Relaxed structures: Pnma GdScO3(001) on Fm-3m NaCl(110)

1 cell of GdScO3(001) on 2 of NaCl(110), with [100] along [001]; the film is strained by −0.7% and −3.3% in the plane and +1.7% along its normal. The learned potential PET-MAD placed the film on the substrate, for up to three pairs of terminations. DFT then relaxed up to 6 Å on each side of the interface, with the rest of the substrate held and the rest of the film rigid, and the same atoms of each slab alone.

The interface (20 Cl, 14 Gd, 20 Na, 42 O and 14 Sc atoms), relaxed in r2SCAN+rVV10:
110
Lattice="0 5.5514 0 -7.8509 0 0 0 0 51.2" pbc="T T F"
Cl -5.883 0 6.746
Cl -1.958 0 6.746
Na -5.893 2.779 6.946
Na -1.967 2.779 6.946
Na -7.845 0.002 8.665
Na -3.919 0.002 8.665
Cl -3.927 2.776 8.759
Cl -0.001 2.776 8.759
Cl -5.887 0 10.685
Cl -1.962 0 10.685
Na -5.892 2.776 10.733
Na -1.966 2.776 10.733
Na -3.926 0 12.667
Na 0 0 12.667
Cl -3.926 2.776 12.667
Cl 0 2.776 12.667
Cl -5.888 0 14.63
Cl -1.963 0 14.63
Na -5.888 2.776 14.63
Na -1.963 2.776 14.63
Na -3.926 0 16.593
Na 0 0 16.593
Cl -3.926 2.776 16.593
Cl 0 2.776 16.593
Cl -5.888 0 18.555
Cl -1.963 0 18.555
Na -5.888 2.776 18.555
Na -1.963 2.776 18.555
Na 0.001 0.031 20.506
Cl -7.848 2.804 20.532
Cl -3.921 2.762 20.542
Na -3.921 5.534 20.523
Cl -5.907 0.016 22.461
Cl -1.934 0.017 22.47
Na -5.923 2.794 22.507
Na -1.91 2.793 22.511
Na -3.931 0.312 24.324
Cl -3.912 3.049 24.356
Na -7.833 5.242 24.481
Cl -7.835 2.396 24.568
O -6.142 4.789 26.241
O -1.619 4.78 26.253
O -3.877 0.766 26.618
Gd -3.876 4.03 26.943
Sc -5.821 0.961 27.222
Sc -1.934 0.959 27.223
Gd -7.8 3.662 27.173
O -7.803 1.393 27.696
O -5.345 2.803 28.191
O -2.419 2.796 28.196
O -5.473 0.125 28.971
O -2.279 0.121 28.976
O -7.805 4.141 29.306
Gd -3.874 1.445 29.836
Sc -5.824 3.888 29.927
Sc -1.934 3.882 29.931
Gd -7.801 0.801 30.007
O -3.881 3.63 30.598
O -6.351 2.228 31.028
O -1.418 2.204 31.014
O -6.367 5.004 31.605
O -1.391 4.955 31.628
O -3.872 0.82 31.998
Gd -7.807 3.59 32.603
Sc -5.847 1.125 32.696
Sc -1.921 1.125 32.696
Gd -3.889 4.212 32.787
O -7.825 1.426 33.392
O -5.33 2.798 33.789
O -2.456 2.845 33.765
O -5.33 0.022 34.373
O -2.455 0.07 34.398
O -7.824 4.201 34.77
Gd -3.888 1.437 35.375
Sc -5.848 3.901 35.466
Sc -1.923 3.902 35.465
Gd -7.807 0.814 35.557
O -3.873 3.597 36.163
O -1.392 2.179 36.533
O -6.367 2.228 36.558
O -6.367 5.004 37.146
O -1.391 4.955 37.169
O -3.872 0.82 37.539
Gd -7.807 3.59 38.145
Sc -5.847 1.125 38.237
Sc -1.921 1.125 38.237
Gd -3.889 4.212 38.328
O -7.825 1.426 38.933
O -5.33 2.798 39.33
O -2.456 2.845 39.306
O -5.278 0.038 39.891
O -2.486 0.064 39.91
O -7.815 4.221 40.259
Gd -3.891 1.462 40.881
Sc -5.875 3.945 40.982
Sc -1.909 3.947 40.979
Gd -7.825 0.82 41.117
O -3.894 3.595 41.663
O -6.337 2.22 42.007
O -1.482 2.204 41.99
O -6.394 5.107 42.591
O -1.386 5.098 42.597
O -3.893 0.786 43.501
Sc -5.917 1.32 43.745
Sc -1.867 1.318 43.746
Gd -7.812 3.698 43.724
Gd -3.889 4.086 43.761
O -7.819 1.354 44.335
O -5.697 3.197 44.529
O -2.081 3.193 44.529

The strained slab of Pnma GdScO3(001) alone (14 Gd, 42 O and 14 Sc atoms), relaxed in r2SCAN+rVV10:
70
Lattice="0 5.5514 0 -7.8509 0 0 0 0 32" pbc="T T F"
O -5.987 4.643 6.876
O -1.752 4.643 6.876
O -3.869 0.969 7.109
Sc -5.771 0.949 7.678
Sc -1.966 0.948 7.681
Gd -7.795 3.719 7.678
Gd -3.869 4.115 7.702
O -7.794 1.429 7.972
O -5.335 2.706 8.848
O -2.407 2.706 8.846
O -5.378 0.037 9.414
O -2.358 0.033 9.418
O -7.796 4.185 9.806
Gd -3.866 1.436 10.336
Gd -7.79 0.828 10.52
Sc -5.815 3.878 10.476
Sc -1.925 3.873 10.48
O -3.872 3.629 11.153
O -1.377 2.198 11.547
O -6.375 2.224 11.563
O -6.359 5.018 12.14
O -1.382 4.968 12.163
O -3.864 0.834 12.532
Gd -7.799 3.604 13.138
Sc -5.839 1.139 13.23
Sc -1.913 1.138 13.231
Gd -3.881 4.226 13.321
O -7.816 1.44 13.927
O -5.321 2.812 14.323
O -2.448 2.859 14.299
O -5.321 0.036 14.908
O -2.447 0.084 14.932
O -7.816 4.215 15.305
Gd -3.879 1.451 15.91
Sc -5.839 3.915 16.001
Sc -1.915 3.916 16
Gd -7.798 0.828 16.092
O -3.865 3.611 16.698
O -6.359 2.242 17.093
O -1.384 2.193 17.068
O -6.359 5.018 17.681
O -1.382 4.968 17.704
O -3.864 0.834 18.073
Gd -7.799 3.604 18.679
Sc -5.839 1.139 18.771
Sc -1.913 1.138 18.772
Gd -3.881 4.226 18.862
O -7.816 1.44 19.468
O -2.448 2.859 19.84
O -5.321 2.812 19.865
O -5.27 0.052 20.426
O -2.478 0.078 20.445
O -7.807 4.235 20.794
Gd -3.883 1.476 21.416
Sc -5.866 3.959 21.517
Sc -1.9 3.961 21.514
Gd -7.817 0.834 21.652
O -3.885 3.609 22.198
O -6.328 2.234 22.541
O -1.473 2.217 22.525
O -6.386 5.121 23.126
O -1.378 5.112 23.131
O -3.885 0.799 24.036
Sc -5.908 1.334 24.28
Sc -1.859 1.332 24.28
Gd -7.803 3.712 24.259
Gd -3.88 4.1 24.296
O -7.811 1.368 24.87
O -5.688 3.211 25.064
O -2.072 3.207 25.064
